Relaxed crystal structures

YIn4N5 (R-3m), relaxed in r2SCAN:
{"group": "R-3m", "cell": {"a": 3.344, "c": 40.311}, "sites": [["Y", "3a", 0, 0, 0], ["In", "6c", 0, 0, 0.1997], ["In", "6c", 0, 0, 0.4007], ["N", "3b", 0, 0, 0.5], ["N", "6c", 0, 0, 0.1005], ["N", "6c", 0, 0, 0.2991]]}

YIn4N5 (Cmc21), relaxed in r2SCAN:
{"group": "Cmc2_1", "cell": {"a": 18.074, "b": 6.23, "c": 5.704}, "sites": [["Y", "4a", 0, 0.324, 0], ["In", "8b", 0.2021, 0.3309, 0.0004], ["In", "8b", 0.3968, 0.3332, 0.0028], ["N", "4a", 0, 0.3252, 0.4008], ["N", "8b", 0.2, 0.3383, 0.3817], ["N", "8b", 0.3951, 0.3383, 0.3832]]}

YIn4N5 (P63mc), relaxed in r2SCAN:
{"group": "P6_3mc", "cell": {"a": 3.532, "c": 28.798}, "sites": [["Y", "2a", 0, 0, 0], ["N", "2b", "1/3", "2/3", 0.031], ["In", "2b", "1/3", "2/3", 0.105], ["N", "2b", "2/3", "1/3", 0.1314], ["In", "2b", "2/3", "1/3", 0.2055], ["N", "2b", "1/3", "2/3", 0.2315], ["In", "2b", "1/3", "2/3", 0.3057], ["N", "2b", "2/3", "1/3", 0.3317], ["In", "2b", "2/3", "1/3", 0.4058], ["N", "2b", "1/3", "2/3", 0.4372]]}

YIn4N5 (P3m1), relaxed in r2SCAN:
{"group": "P3m1", "cell": {"a": 3.528, "c": 114.654}, "sites": [["Y", "1c", "2/3", "1/3", 0.0138], ["Y", "1a", 0, 0, 0.0383], ["Y", "1b", "1/3", "2/3", 0.0628], ["Y", "1c", "2/3", "1/3", 0.0873], ["Y", "1a", 0, 0, 0.1117], ["Y", "1b", "1/3", "2/3", 0.1362], ["Y", "1c", "2/3", "1/3", 0.1607], ["Y", "1a", 0, 0, 0.1855], ["N", "1a", 0, 0, 0], ["N", "1b", "1/3", "2/3", 0.0242], ["N", "1c", "2/3", "1/3", 0.0487], ["N", "1a", 0, 0, 0.0732], ["N", "1b", "1/3", "2/3", 0.0977], ["N", "1c", "2/3", "1/3", 0.1221], ["N", "1a", 0, 0, 0.1466], ["N", "1b", "1/3", "2/3", 0.1709], ["N", "1c", "2/3", "1/3", 0.1941], ["In", "1c", "2/3", "1/3", 0.2125], ["In", "1c", "2/3", "1/3", 0.2632], ["In", "1c", "2/3", "1/3", 0.3134], ["In", "1c", "2/3", "1/3", 0.3635], ["In", "1c", "2/3", "1/3", 0.4137], ["In", "1c", "2/3", "1/3", 0.4638], ["In", "1c", "2/3", "1/3", 0.514], ["In", "1c", "2/3", "1/3", 0.5641], ["In", "1c", "2/3", "1/3", 0.6143], ["In", "1c", "2/3", "1/3", 0.6644], ["In", "1c", "2/3", "1/3", 0.7146], ["In", "1c", "2/3", "1/3", 0.7647], ["In", "1c", "2/3", "1/3", 0.8149], ["In", "1c", "2/3", "1/3", 0.8651], ["In", "1c", "2/3", "1/3", 0.9153], ["In", "1a", 0, 0, 0.9657], ["In", "1b", "1/3", "2/3", 0.238], ["In", "1b", "1/3", "2/3", 0.2883], ["In", "1b", "1/3", "2/3", 0.3384], ["In", "1b", "1/3", "2/3", 0.3886], ["In", "1b", "1/3", "2/3", 0.4387], ["In", "1b", "1/3", "2/3", 0.4889], ["In", "1b", "1/3", "2/3", 0.539], ["In", "1b", "1/3", "2/3", 0.5892], ["In", "1b", "1/3", "2/3", 0.6393], ["In", "1b", "1/3", "2/3", 0.6895], ["In", "1b", "1/3", "2/3", 0.7397], ["In", "1b", "1/3", "2/3", 0.7898], ["In", "1b", "1/3", "2/3", 0.84], ["In", "1b", "1/3", "2/3", 0.8902], ["In", "1b", "1/3", "2/3", 0.9405], ["In", "1b", "1/3", "2/3", 0.9909], ["N", "1b", "1/3", "2/3", 0.2193], ["N", "1b", "1/3", "2/3", 0.2694], ["N", "1b", "1/3", "2/3", 0.3196], ["N", "1b", "1/3", "2/3", 0.3697], ["N", "1b", "1/3", "2/3", 0.4199], ["N", "1b", "1/3", "2/3", 0.47], ["N", "1b", "1/3", "2/3", 0.5201], ["N", "1b", "1/3", "2/3", 0.5703], ["N", "1b", "1/3", "2/3", 0.6205], ["N", "1b", "1/3", "2/3", 0.6706], ["N", "1b", "1/3", "2/3", 0.7208], ["N", "1b", "1/3", "2/3", 0.771], ["N", "1b", "1/3", "2/3", 0.8212], ["N", "1b", "1/3", "2/3", 0.8714], ["N", "1b", "1/3", "2/3", 0.9218], ["N", "1b", "1/3", "2/3", 0.9725], ["N", "1c", "2/3", "1/3", 0.2443], ["N", "1c", "2/3", "1/3", 0.2945], ["N", "1c", "2/3", "1/3", 0.3446], ["N", "1c", "2/3", "1/3", 0.3948], ["N", "1c", "2/3", "1/3", 0.4449], ["N", "1c", "2/3", "1/3", 0.4951], ["N", "1c", "2/3", "1/3", 0.5452], ["N", "1c", "2/3", "1/3", 0.5954], ["N", "1c", "2/3", "1/3", 0.6455], ["N", "1c", "2/3", "1/3", 0.6957], ["N", "1c", "2/3", "1/3", 0.7459], ["N", "1c", "2/3", "1/3", 0.7961], ["N", "1c", "2/3", "1/3", 0.8463], ["N", "1c", "2/3", "1/3", 0.8966], ["N", "1a", 0, 0, 0.9471]]}

YIn4N5 (Pmn21), relaxed in r2SCAN:
{"group": "Pmn2_1", "cell": {"a": 3.51, "b": 70.531, "c": 5}, "sites": [["Y", "2a", 0.5, 0.0124, -0.0154], ["N", "2a", 0.5, 0.0125, 0.4803], ["Y", "2a", 0, 0.0363, 0.4862], ["N", "2a", 0, 0.036, -0.0212], ["Y", "2a", 0.5, 0.0614, -0.0114], ["N", "2a", 0.5, 0.0614, 0.4774], ["Y", "2a", 0, 0.0845, 0.5], ["N", "2a", 0, 0.0827, -0.0497], ["In", "2a", 0, 0.1118, 0.0636], ["N", "2a", 0.5, 0.1091, 0.3489], ["In", "2a", 0.5, 0.1354, 0.5674], ["N", "2a", 0, 0.1364, 0.8222], ["In", "2a", 0, 0.1613, 0.0743], ["N", "2a", 0.5, 0.1609, 0.3257], ["In", "2a", 0.5, 0.1861, 0.5733], ["N", "2a", 0, 0.1862, 0.8247], ["In", "2a", 0, 0.2114, 0.0732], ["N", "2a", 0.5, 0.2112, 0.3249], ["In", "2a", 0.5, 0.2364, 0.5727], ["N", "2a", 0, 0.2364, 0.8244], ["In", "2a", 0, 0.2615, 0.0725], ["N", "2a", 0.5, 0.2615, 0.3243], ["In", "2a", 0.5, 0.2866, 0.5722], ["N", "2a", 0, 0.2866, 0.824], ["In", "2a", 0, 0.3117, 0.0721], ["N", "2a", 0.5, 0.3117, 0.3238], ["In", "2a", 0.5, 0.3368, 0.5719], ["N", "2a", 0, 0.3368, 0.8236], ["In", "2a", 0, 0.3619, 0.0717], ["N", "2a", 0.5, 0.3619, 0.3235], ["In", "2a", 0.5, 0.387, 0.5716], ["N", "2a", 0, 0.387, 0.8233], ["In", "2a", 0, 0.4121, 0.0715], ["N", "2a", 0.5, 0.4121, 0.3232], ["In", "2a", 0.5, 0.4372, 0.5714], ["N", "2a", 0, 0.4372, 0.8232], ["In", "2a", 0, 0.4623, 0.0714], ["N", "2a", 0.5, 0.4623, 0.3231], ["In", "2a", 0.5, 0.4874, 0.5714], ["N", "2a", 0, 0.4874, 0.8231]]}

YIn4N5 (Pnma), relaxed in r2SCAN:
{"group": "Pnma", "cell": {"a": 29.123, "b": 3.496, "c": 6.15}, "sites": [["Y", "4c", 0.0031, 0.75, 0.2302], ["N", "4c", 0.0464, 0.75, 0.9055], ["N", "4c", 0.0424, 0.25, 0.4282], ["In", "4c", 0.0762, 0.75, 0.5686], ["In", "4c", 0.1208, 0.75, 1.0124], ["N", "4c", 0.1455, 0.75, 0.6643], ["N", "4c", 0.1536, 0.25, 0.1499], ["In", "4c", 0.2276, 0.25, 0.0725], ["In", "4c", 0.1708, 0.25, 0.5026], ["N", "4c", 0.2432, 0.25, 0.4263]]}

YIn4N5 (R3m), relaxed in r2SCAN:
{"group": "R3m", "cell": {"a": 3.54, "c": 43.024}, "sites": [["Y", "3a", 0, 0, 0], ["N", "3a", 0, 0, 0.3536], ["In", "3a", 0, 0, 0.4029], ["N", "3a", 0, 0, 0.0868], ["In", "3a", 0, 0, 0.1365], ["N", "3a", 0, 0, 0.4871], ["In", "3a", 0, 0, 0.5368], ["N", "3a", 0, 0, 0.2206], ["In", "3a", 0, 0, 0.2703], ["N", "3a", 0, 0, 0.6244]]}

YIn4N5 (P21), relaxed in r2SCAN:
{"group": "P2_1", "cell": {"a": 6.24, "b": 5.71, "c": 9.545, "beta": 109.13}, "sites": [["In", "2a", 0.3358, 0, -0.0009], ["In", "2a", 0.5319, 0, 0.3987], ["Y", "2a", 0.7358, -0.0049, 0.8004], ["In", "2a", 0.9276, 0.0003, 0.2048], ["In", "2a", 0.1345, -0.0025, 0.5968], ["N", "2a", 0.3326, 0.3802, -0.0076], ["N", "2a", 0.5395, 0.3801, 0.407], ["N", "2a", 0.7386, 0.3951, 0.8018], ["N", "2a", 0.9204, 0.3808, 0.2019], ["N", "2a", 0.1361, 0.379, 0.5975]]}

YIn4N5 (Cmc21), relaxed in r2SCAN:
{"group": "Cmc2_1", "cell": {"a": 3.604, "b": 31.229, "c": 5.706}, "sites": [["In", "4a", 0, 0.0656, -0.002], ["Y", "4a", 0, 0.2691, 0.0035], ["In", "4a", 0, 0.4678, -0.0017], ["In", "4a", 0, 0.6637, 0], ["In", "4a", 0, 0.8706, -0.0027], ["N", "4a", 0, 0.0639, 0.3789], ["N", "4a", 0, 0.2687, 0.4017], ["N", "4a", 0, 0.4664, 0.3792], ["N", "4a", 0, 0.6618, 0.3806], ["N", "4a", 0, 0.8685, 0.3791]]}

YIn4N5 (R3m), relaxed in r2SCAN:
{"group": "R3m", "cell": {"a": 3.537, "c": 86.122}, "sites": [["Y", "3a", 0, 0, 0], ["Y", "3a", 0, 0, 0.3666], ["In", "3a", 0, 0, 0.068], ["In", "3a", 0, 0, 0.1349], ["In", "3a", 0, 0, 0.2018], ["In", "3a", 0, 0, 0.2687], ["In", "3a", 0, 0, 0.4348], ["In", "3a", 0, 0, 0.5017], ["In", "3a", 0, 0, 0.5686], ["In", "3a", 0, 0, 0.6354], ["N", "3a", 0, 0, 0.0433], ["N", "3a", 0, 0, 0.1101], ["N", "3a", 0, 0, 0.1769], ["N", "3a", 0, 0, 0.2439], ["N", "3a", 0, 0, 0.3126], ["N", "3a", 0, 0, 0.41], ["N", "3a", 0, 0, 0.4768], ["N", "3a", 0, 0, 0.5437], ["N", "3a", 0, 0, 0.6107], ["N", "3a", 0, 0, 0.6783]]}
